Relaxed surfaces of Ca5Na2Ba3B6N12 (P-1)

Miller indices refer to the conventional cell with roughly a = 6.6 Å, b = 6.7 Å, c = 10.2 Å, alpha = 90.4°, beta = 90.4°, gamma = 110.8°. A slab's termination, or an adsorbate's site, needn't be the most stable one. Unless it was free, the lattice is the bulk crystal's, which may come from another functional.

A (101) slab (12 B, 6 Ba, 10 Ca, 24 N and 4 Na atoms), relaxed in r2SCAN with the first 19 atoms held:
56
Lattice="6.8023 0 0 2.2154 11.9857 0 0 0 26.2678" pbc="T T F"
N 3.41 10.835 11.396
N 5.334 0.653 11.451
N 5.678 4.61 11.503
N 2.926 6.548 11.491
N 2.942 3.681 13.115
B 2.088 2.65 13.193
Na 5.551 2.657 13.153
N 1.236 1.618 13.283
Ca 4.355 5.654 13.274
Ba 7.756 5.654 13.274
N 7.473 9.69 13.265
Ba 5.462 11.647 13.274
Ca 8.863 11.647 13.274
N 5.768 7.627 13.434
Na 3.158 8.652 13.395
B 6.621 8.659 13.356
N 3.031 6.698 15.046
N 5.784 4.76 15.057
N 3.376 10.655 15.098
N 5.056 7.003 7.895
B 4.336 5.859 7.955
Ba 3.222 8.906 8.046
N 3.661 4.701 8.121
N 7.98 10.806 8.143
B 8.856 11.845 8.124
N 0.733 0.873 8.193
Ba 5.653 3.021 8.236
Ca 6.683 8.737 8.202
Ca 2.171 2.861 8.283
Na 5.675 11.827 8.572
N 3.676 1.907 9.746
N 5.214 9.802 9.688
N 8.228 8.021 9.798
N 0.831 3.565 10.001
B 4.503 1.285 10.622
B 2.183 7.259 10.635
B 4.311 10.32 10.556
Ba 5.538 7.193 10.721
Ca 0.909 1.235 10.809
B 6.67 4.103 10.777
Ca 3.234 4.209 10.798
Ca 7.88 10.25 10.772
N 5.407 0.531 14.992
B 4.366 0.981 15.716
Ca 0.914 1.282 15.727
B 6.677 4.094 15.809
B 2.004 7.188 15.757
Ca 7.819 9.906 15.768
B 4.421 10.15 15.766
Ca 5.517 7.341 15.861
N 3.24 1.351 16.322
Ba 3.293 4.047 16.35
N 7.729 7.686 16.333
N 5.527 9.719 16.363
N 0.804 3.42 16.472
Na 5.441 11.543 17.745

A (101) slab (12 B, 6 Ba, 10 Ca, 24 N and 4 Na atoms), relaxed in r2SCAN with the first 24 atoms held:
56
Lattice="6.8023 0 0 2.2154 11.9857 0 0 0 24.6175" pbc="T T F"
Na 1.08 5.823 11.222
N 5.273 6.847 11.184
N 0.787 0.87 11.334
Ca 2.177 2.827 11.343
Ba 5.578 2.827 11.343
B 4.419 5.816 11.262
Ba 3.285 8.82 11.343
Ca 6.686 8.82 11.343
N 3.568 4.784 11.352
B 8.953 11.824 11.425
N 8.099 10.793 11.503
Na 5.49 11.817 11.464
N 8.115 7.926 13.126
N 5.362 9.864 13.115
N 3.492 1.835 13.167
N 0.828 3.639 13.221
Ca 7.817 10.293 13.927
B 4.386 10.35 13.894
Ca 1.011 1.244 13.951
B 4.413 1.244 13.951
B 6.655 4.124 14.007
Ca 3.223 4.181 13.974
B 2.119 7.237 13.951
Ba 5.52 7.237 13.951
Ba 7.775 10.442 8.287
N 3.511 11 8.284
N 3.237 6.797 8.479
N 5.643 1.025 8.573
N 5.577 4.802 8.577
Ca 3.296 4.476 8.817
Ca 5.519 7.133 8.817
Ca 1.119 1.25 8.854
B 4.455 10.325 8.917
B 4.473 1.476 8.982
B 6.721 4.293 8.994
B 2.125 7.313 8.97
N 3.391 1.975 9.599
N 0.983 3.767 9.624
N 7.892 7.866 9.627
N 5.349 9.644 9.657
N 5.28 0.651 14.826
N 3.452 10.801 14.785
N 5.741 4.625 14.888
N 2.854 6.569 14.9
Na 5.318 2.662 16.145
Na 2.921 8.721 16.055
N 1.354 1.61 16.409
N 7.512 9.719 16.428
Ba 5.494 11.563 16.442
B 2.21 2.645 16.471
N 3.037 3.713 16.452
Ca 4.366 5.693 16.512
Ca 8.895 11.747 16.474
Ba 7.75 5.461 16.574
B 6.734 8.623 16.615
N 5.936 7.536 16.693

A (010) slab (12 B, 6 Ba, 10 Ca, 24 N and 4 Na atoms), relaxed in r2SCAN with the first 23 atoms held:
56
Lattice="6.5308 0 0 0.0701 10.2466 0 0 0 29.8418" pbc="T T F"
N 5.519 10.209 12.311
N 1.096 6.927 12.477
N 1.245 3.583 12.628
Ba 2.888 0.141 13.441
B 6.153 0.141 13.441
Ca 2.923 5.264 13.441
Ca 6.188 5.264 13.441
N 4.601 6.945 14.253
N 4.75 3.601 14.404
N 0.327 0.318 14.571
Ca 0.729 2.764 15.007
B 3.874 2.774 14.994
Na 0.815 7.785 15.02
B 3.86 7.778 15.003
N 1.125 5.194 15.41
N 3.007 1.942 15.588
N 3.125 8.61 15.755
Ca 1.674 0.187 16.617
Ba 4.939 0.187 16.617
B 1.709 5.311 16.617
Ba 4.974 5.311 16.617
N 0.293 2.012 17.48
N 0.41 8.68 17.647
Na 3.272 7.3 8.59
N 0.927 7.604 8.72
B 6.211 8.006 8.873
N 3.351 5.115 9.384
N 5.147 8.691 9.352
Ba 0.885 5.227 9.896
Ba 0.915 10.04 10.101
Ca 4.03 0.08 10.425
B 4.038 5.179 10.501
N 2.593 1.721 11.238
N 2.807 8.683 11.417
N 4.724 5.286 11.678
Ca 5.065 7.671 11.758
B 1.904 2.669 11.896
B 1.96 7.776 11.926
Na 4.864 2.867 12.042
N 2.303 5.437 17.846
Ca 2.613 7.899 17.892
Na 2.758 2.755 17.963
B 5.95 2.745 18.168
B 6.267 7.738 18.331
N 3 10.126 18.596
N 5.106 3.571 18.821
N 5.618 6.733 18.959
Ca 0.583 4.809 19.516
B 3.792 0.104 19.608
Ca 3.873 5.352 19.656
Ba 0.66 0.334 20.189
N 4.63 0.387 20.591
N 2.671 4.007 20.946
Ca 4.616 2.573 21.107
N 0.34 2.833 21.327
B 1.562 3.341 21.313

A (011) slab (12 B, 6 Ba, 10 Ca, 24 N and 4 Na atoms), relaxed in r2SCAN with the first 24 atoms held:
56
Lattice="6.5308 0 0 -2.3585 12.1362 0 0 0 25.0567" pbc="T T F"
N 4.531 2.601 11.384
N 0.293 8.818 11.352
Na 2.603 9.905 11.546
Ca 2.853 0.744 11.572
Ca 6.118 0.744 11.572
Na 0.745 3.719 11.598
B 3.79 3.703 11.587
Ca 1.674 6.812 11.572
Ba 4.939 6.812 11.572
B -0.443 9.92 11.558
N 3.055 4.806 11.793
N -1.183 11.022 11.76
N 1.055 1.715 13.287
N 2.322 11.967 13.264
N 0.34 5.856 13.367
N 3.021 7.772 13.385
Ca -1.7 11.57 14.215
B 1.446 11.571 14.199
B 1.639 2.446 14.254
Ba 4.904 2.446 14.254
B -0.527 5.458 14.31
Ca 2.619 5.459 14.293
Ba 0.459 8.515 14.254
B 3.725 8.515 14.254
N 2.746 2.637 8.293
Ba 2.758 5.199 8.278
N 0.882 10.606 8.272
N 5.234 4.509 8.429
N -1.617 8.714 8.423
Ba -1.603 11.289 8.384
Ca 4.928 2.302 9.033
Ca 0.622 8.418 8.982
B 1.837 2.166 9.129
B -0.427 5.222 9.12
B 3.878 8.262 9.103
B 1.606 11.329 9.11
N 0.422 5.936 9.878
N 2.907 7.755 9.883
N 0.966 1.647 10.013
N 2.322 12.041 10
N 4.352 9.238 15.235
N 0.634 11.179 15.232
N 2.23 3.148 15.28
N 5.157 5.089 15.316
Na 2.396 1.049 16.51
Na 4.604 7.13 16.513
Ca 0.494 4.194 16.578
N 0.222 0.06 16.706
N 2.189 5.931 16.812
Ca -0.737 10.137 16.841
B 6.115 1.23 16.935
Ca 3.749 4.072 16.912
N 5.468 2.413 17.029
B 1.45 7.067 16.963
N 0.708 8.192 16.99
Ba 2.517 10.337 17.041
